Relaxed surfaces of K2Si2O5 (P21/c)

Miller indices refer to the conventional cell with roughly a = 8.5 Å, b = 5.2 Å, c = 13.5 Å, beta = 104.0°. A slab's termination, or an adsorbate's site, needn't be the most stable one. Unless it was free, the lattice is the bulk crystal's, which may come from another functional.

A (001) slab (8 K, 20 O and 8 Si atoms), relaxed in r2SCAN:
36
Lattice="5.1825 0 0 0 8.5353 0 0 0 28.0942" pbc="T T F"
K 3.823 4.937 8.024
O 1.251 5.118 8.44
K 1.305 2.402 8.467
O 3.867 2.446 8.929
Si 1.144 5.666 9.92
O 1.344 7.289 10.022
Si 3.975 1.85 10.39
O 4.825 5.339 10.523
O 0.209 1.051 10.604
O 2.797 0.784 10.78
O 2.241 4.951 10.916
Si 1.382 0.01 11.077
Si 3.733 4.661 11.546
O 3.941 3.023 11.553
O 1.274 8.103 12.594
O 3.852 5.225 13.013
K 3.886 7.858 13.059
K 1.253 5.54 13.635
K 3.929 2.995 14.459
K 1.296 0.677 15.036
O 1.33 3.31 15.081
O 3.909 0.433 15.501
Si 1.449 3.875 16.548
O 1.241 5.512 16.541
Si 3.8 8.525 17.017
O 2.942 3.585 17.178
O 2.385 7.751 17.314
O 4.974 7.485 17.49
O 0.358 3.197 17.571
Si 1.207 6.686 17.704
O 3.838 1.246 18.072
Si 4.039 2.869 18.174
O 1.315 6.09 19.165
K 3.878 6.134 19.627
O 3.931 3.417 19.654
K 1.36 3.598 20.07

A (11-1) slab (24 K, 60 O and 24 Si atoms), relaxed in r2SCAN with the first 36 atoms held:
108
Lattice="9.9855 0 0 4.034 13.4752 0 0 0 27.9657" pbc="T T F"
K 8.9 7.566 12.136
O 2.159 1.544 12.229
Si 7.957 3.486 12.251
Si 2.493 3.078 12.386
O 6.418 3.98 12.526
O 8.84 10.395 12.652
K 11.41 13.043 12.711
O 8.919 4.699 12.812
O 8.301 2.07 12.869
O 4.625 5.886 12.976
O 13.142 10.803 12.989
O 3.965 3.27 13.1
K 5.592 8.376 13.064
O 1.384 3.791 13.376
Si 5.094 4.433 13.391
K 4.101 0.368 13.586
O 10.791 6.405 13.577
Si 10.252 4.932 13.751
Si 8.374 10.154 14.214
K 0.505 1.243 14.379
O 7.835 8.681 14.389
Si 3.546 10.653 14.575
O 7.256 11.295 14.59
K 3.048 6.71 14.901
O 4.675 11.816 14.866
O 5.484 4.282 14.976
O 4.015 9.2 14.99
O 10.325 13.015 15.097
O 9.706 10.387 15.154
K 7.215 2.043 15.254
O 9.785 4.691 15.314
O 12.208 11.105 15.44
Si 6.147 12.008 15.58
O 2.447 0.067 15.737
Si 10.669 11.6 15.715
K 9.726 7.52 15.83
O 5.075 0.963 8.239
K 3.573 8.11 8.213
K 4.032 11.623 8.203
O 7.042 2.831 8.404
O 2.232 3.585 8.353
O 9.56 3.561 8.392
O 11.785 10.136 8.395
Si 0.905 2.723 8.455
K 8.367 7.93 8.531
O 0.915 1.195 8.606
Si 5.553 2.354 8.651
O 5.728 9.796 8.67
O 7.676 5.43 8.833
K 10.805 12.51 9.005
Si 8.093 3.966 9.086
O 3.533 5.772 9.321
O 4.629 3.374 9.431
Si 3.215 4.272 9.525
O 10.704 7.932 9.676
Si 11.187 9.443 9.71
K 3.108 0.153 9.959
Si 6.222 9.786 10.184
O 9.927 10.388 10.275
K 5.855 6.045 10.544
O 7.358 10.999 10.474
O 8.201 3.422 10.619
O 6.812 8.403 10.73
O 13.039 12.116 10.68
O 2.479 3.872 10.927
O 12.422 9.493 10.873
K 9.864 0.976 11.061
O 4.957 10.251 11.191
Si 8.827 11.155 11.199
O 9.184 12.704 11.325
Si 3.405 10.72 11.365
K 2.316 6.841 11.464
K 6.324 8.245 16.501
O 9.441 2.382 16.64
Si 5.235 4.366 16.601
Si 9.798 3.93 16.767
O 3.683 4.835 16.775
K 4.728 0.635 16.905
O 6.161 11.213 17.039
O 6.204 5.593 17.093
O 11.813 6.683 17.236
O 5.586 2.97 17.285
O 10.425 11.663 17.347
K 2.785 9.041 17.422
O 1.282 4.087 17.492
O 8.698 4.697 17.691
Si 2.418 5.3 17.782
K 1.498 1.458 18.007
Si 7.438 5.643 18.255
O 7.921 7.153 18.289
Si 5.425 10.814 18.441
O 4.011 11.711 18.535
O 5.107 9.313 18.645
Si 10.532 11.119 18.88
K 7.82 2.576 18.961
O 10.95 9.656 19.133
O 2.912 5.289 19.296
Si 13.072 12.732 19.314
O 3.691 0.416 19.36
K 10.258 7.156 19.435
Si 7.735 12.363 19.511
O 6.841 4.949 19.571
O 6.408 11.501 19.612
O 9.065 11.525 19.574
O 11.583 12.255 19.562
O 9.517 0.648 19.727
K 4.608 3.463 19.762
K 5.067 6.975 19.753

A (100) slab (16 K, 40 O and 16 Si atoms), relaxed in r2SCAN with the first 36 atoms held:
72
Lattice="5.1825 0 0 0 13.7893 0 0 0 31.9639" pbc="T T F"
K 3.88 0.754 12.809
K 3.894 7.649 12.809
O 1.262 1.277 12.957
Si 1.382 2.854 12.999
O 1.33 8.171 12.957
Si 1.209 9.748 12.999
O 2.867 3.31 13.541
O 4.907 10.204 13.541
O 0.275 3.585 13.962
O 2.316 10.48 13.962
Si 3.974 4.041 14.504
O 3.853 5.618 14.546
Si 3.8 10.935 14.504
O 3.921 12.513 14.546
K 1.288 6.14 14.694
K 1.303 13.035 14.694
O 3.813 3.331 15.982
O 3.96 10.226 15.982
K 3.926 0.479 16.709
K 3.848 7.373 16.709
O 1.285 6.809 17.23
O 1.306 13.704 17.23
Si 3.679 3.729 17.575
Si 4.095 10.623 17.575
O 2.16 4.334 17.792
O 0.431 11.228 17.792
O 4.752 4.923 17.913
O 3.022 11.818 17.913
Si 1.087 5.528 18.13
Si 1.504 12.422 18.13
O 3.876 2.448 18.475
O 3.897 9.342 18.475
K 1.257 1.883 18.996
K 1.334 8.778 18.996
O 1.222 5.926 19.723
O 1.369 12.82 19.723
K 3.601 3.647 7.877
O 3.857 1.061 7.951
K 3.852 12.28 8.04
O 1.151 11.416 8.937
O 0.977 4.115 8.954
Si 3.625 1.129 9.513
O 3.018 9.632 9.531
O 0.447 8.901 9.555
Si 4.106 8.509 9.73
O 2.153 1.859 9.834
Si 1.464 10.227 9.868
Si 0.974 2.954 10.037
O 4.722 2.188 10.22
O 3.767 7.082 10.175
O 3.669 13.55 10.343
K 1.259 6.09 10.534
K 1.085 13.37 10.783
O 1.386 10.419 11.483
O 1.234 3.622 11.551
K 3.813 2.417 21.145
O 1.145 3.513 21.133
Si 1.342 5.065 21.118
Si 1.042 12.488 21.283
K 3.718 10.342 21.364
O 1.098 10.936 21.579
O 4.766 13.208 21.574
O 2.874 5.395 21.712
O 0.255 5.849 22.114
Si 3.981 6.489 22.054
O 2.146 13.359 22.154
O 3.672 7.943 22.373
Si 3.688 13.345 22.876
O 3.846 1.046 23.444
K 1.211 1.696 23.504
O 3.818 12.058 23.801
K 1.222 11.191 24.169

A (11-1) slab (24 K, 60 O and 24 Si atoms), relaxed in r2SCAN with the first 38 atoms held:
108
Lattice="9.9855 0 0 4.034 13.4752 0 0 0 28.1653" pbc="T T F"
Si 2.956 4.127 11.673
Si 11.063 9.348 12.136
K 3.195 0.438 12.301
O 10.524 7.875 12.311
Si 6.236 9.848 12.497
O 9.946 10.489 12.512
K 5.738 5.905 12.823
O 7.365 11.011 12.788
O 8.173 3.477 12.898
O 6.705 8.395 12.911
O 13.014 12.21 13.019
O 12.396 9.582 13.076
K 9.905 1.238 13.176
O 2.489 3.886 13.236
O 4.912 10.3 13.361
Si 8.837 11.202 13.501
Si 3.373 10.795 13.637
O 9.171 12.737 13.659
K 2.43 6.715 13.751
K 8.9 7.566 14.414
O 2.159 1.544 14.506
Si 7.957 3.486 14.528
Si 2.493 3.078 14.664
O 6.418 3.98 14.804
O 8.84 10.395 14.929
K 11.41 13.043 14.989
O 8.301 2.07 15.146
O 8.919 4.699 15.089
O 4.625 5.886 15.254
K 5.592 8.376 15.342
O 13.142 10.803 15.267
O 3.965 3.27 15.377
O 1.384 3.791 15.654
Si 5.094 4.433 15.669
K 4.101 0.368 15.864
O 10.791 6.405 15.855
Si 10.252 4.932 16.029
Si 8.374 10.154 16.492
K 6.094 0.114 8.129
K 8.267 3.666 8.177
O 10.474 10.142 8.206
O 3.675 7.339 8.364
O 10.691 2.775 8.541
Si 4.151 8.784 8.488
O 5.684 9.194 8.467
K 2.611 0.896 8.591
O 3.16 10.019 8.601
O 9.458 7.613 8.705
O 5.558 2.793 8.811
Si 9.357 9.138 8.757
O 6.259 11.81 8.893
Si 11.722 10.59 9.245
K 5.01 5.257 9.313
O 8.064 9.842 9.333
Si 6.478 10.366 9.399
O 11.793 12.127 9.428
K 11.571 6.489 9.912
Si 10.661 2.695 10.129
O 4.795 0.664 10.223
Si 5.229 2.198 10.266
O 11.416 9.62 10.526
K 4.213 12.492 10.489
O 9.07 2.987 10.562
O 1.147 1.33 10.817
O 1.576 3.957 10.791
O 7.226 4.902 10.795
O 5.885 10.004 10.883
K 8.276 7.189 11.097
O 6.607 2.312 11.212
O 4.077 3.051 11.15
Si 7.735 3.496 11.331
O 3.5 5.614 11.522
K 10.813 13.133 11.668
K 0.517 1.147 16.497
O 7.83 8.666 16.643
Si 3.595 10.785 16.835
O 7.252 11.23 17.015
O 4.723 11.968 16.953
K 3.053 7.092 17.069
O 5.445 4.276 17.282
O 10.182 12.951 17.348
O 4.103 9.378 17.37
O 9.753 10.324 17.375
O 9.9 4.66 17.639
O 12.246 11.294 17.603
K 7.117 1.789 17.676
O 2.5 0.141 17.942
Si 6.101 12.082 17.899
Si 10.654 11.585 18.036
K 9.744 7.792 18.253
O 9.522 2.153 18.737
Si 4.852 3.914 18.766
O 3.265 4.438 18.832
Si 9.594 3.69 18.92
K 6.319 9.023 18.852
O 5.071 2.471 19.272
Si 1.973 5.142 19.408
O 5.772 11.487 19.354
O 11.857 6.667 19.461
O 8.169 4.262 19.564
O 10.625 11.505 19.624
K 8.718 13.385 19.574
O 5.646 5.087 19.698
Si 7.179 5.497 19.677
O 7.655 6.942 19.801
K 1.202 0.691 20.037
O 10.841 4.138 19.96
K 13.049 10.615 19.989

A (10-1) slab (16 K, 40 O and 16 Si atoms), relaxed in r2SCAN with the first 38 atoms held:
72
Lattice="5.1825 0 0 0 14.0661 0 0 0 32.2927" pbc="T T F"
O 3.853 4.101 12.027
O 1.33 7.101 12.225
O 1.369 9.797 12.392
K 1.288 4.439 12.452
Si 1.209 8.359 13.179
Si 3.679 0.8 13.386
O 3.876 13.3 13.371
K 1.257 12.538 13.465
O 2.16 1.165 13.915
O 4.907 8.413 13.885
O 4.752 1.573 14.357
O 2.316 8.391 14.387
K 3.848 4.266 14.808
Si 1.087 1.938 14.886
O 1.285 3.503 14.902
Si 3.8 8.445 15.094
K 3.88 12.365 15.821
O 3.96 7.007 15.88
O 3.921 9.702 16.047
O 1.262 12.703 16.246
O 1.222 1.332 16.412
K 1.303 10.04 16.472
Si 1.382 13.96 17.199
O 3.897 4.835 17.391
Si 4.095 6.401 17.406
K 1.334 4.073 17.485
O 0.431 6.766 17.935
O 2.867 14.014 17.905
O 3.022 7.174 18.378
O 0.275 13.992 18.408
K 3.926 9.867 18.828
Si 1.504 7.539 18.907
O 1.306 9.105 18.922
Si 3.974 14.046 19.114
K 3.894 3.9 19.841
O 3.813 12.608 19.901
O 3.853 1.237 20.067
O 1.33 4.238 20.266
K 4.114 2.94 7.407
O 1.132 1.579 8.272
O 1.186 4.265 8.472
Si 1.401 2.852 9.182
K 1.355 6.597 9.232
O 3.9 7.638 9.446
O 2.965 2.81 9.826
Si 4.182 9.082 9.888
O 0.498 9.589 9.916
K 5.142 13.979 9.988
O 3.055 10.068 10.358
O 0.376 2.747 10.524
Si 1.526 10.489 10.92
O 1.277 12.003 10.852
Si 4.015 2.841 11.078
O 3.799 1.425 11.879
K 3.881 6.582 12
K 1.302 1.756 20.292
O 1.384 6.914 20.414
Si 1.168 5.497 21.215
O 3.906 10.402 21.44
Si 3.657 11.916 21.373
O 4.806 5.592 21.769
O 2.127 12.337 21.934
K 0.041 8.426 22.304
O 4.685 12.816 22.377
Si 1.001 13.323 22.405
O 2.218 5.529 22.467
O 1.283 0.701 22.847
K 3.827 1.742 23.06
Si 3.781 5.487 23.111
O 3.997 4.074 23.821
O 4.05 6.759 24.021
K 1.068 5.399 24.885
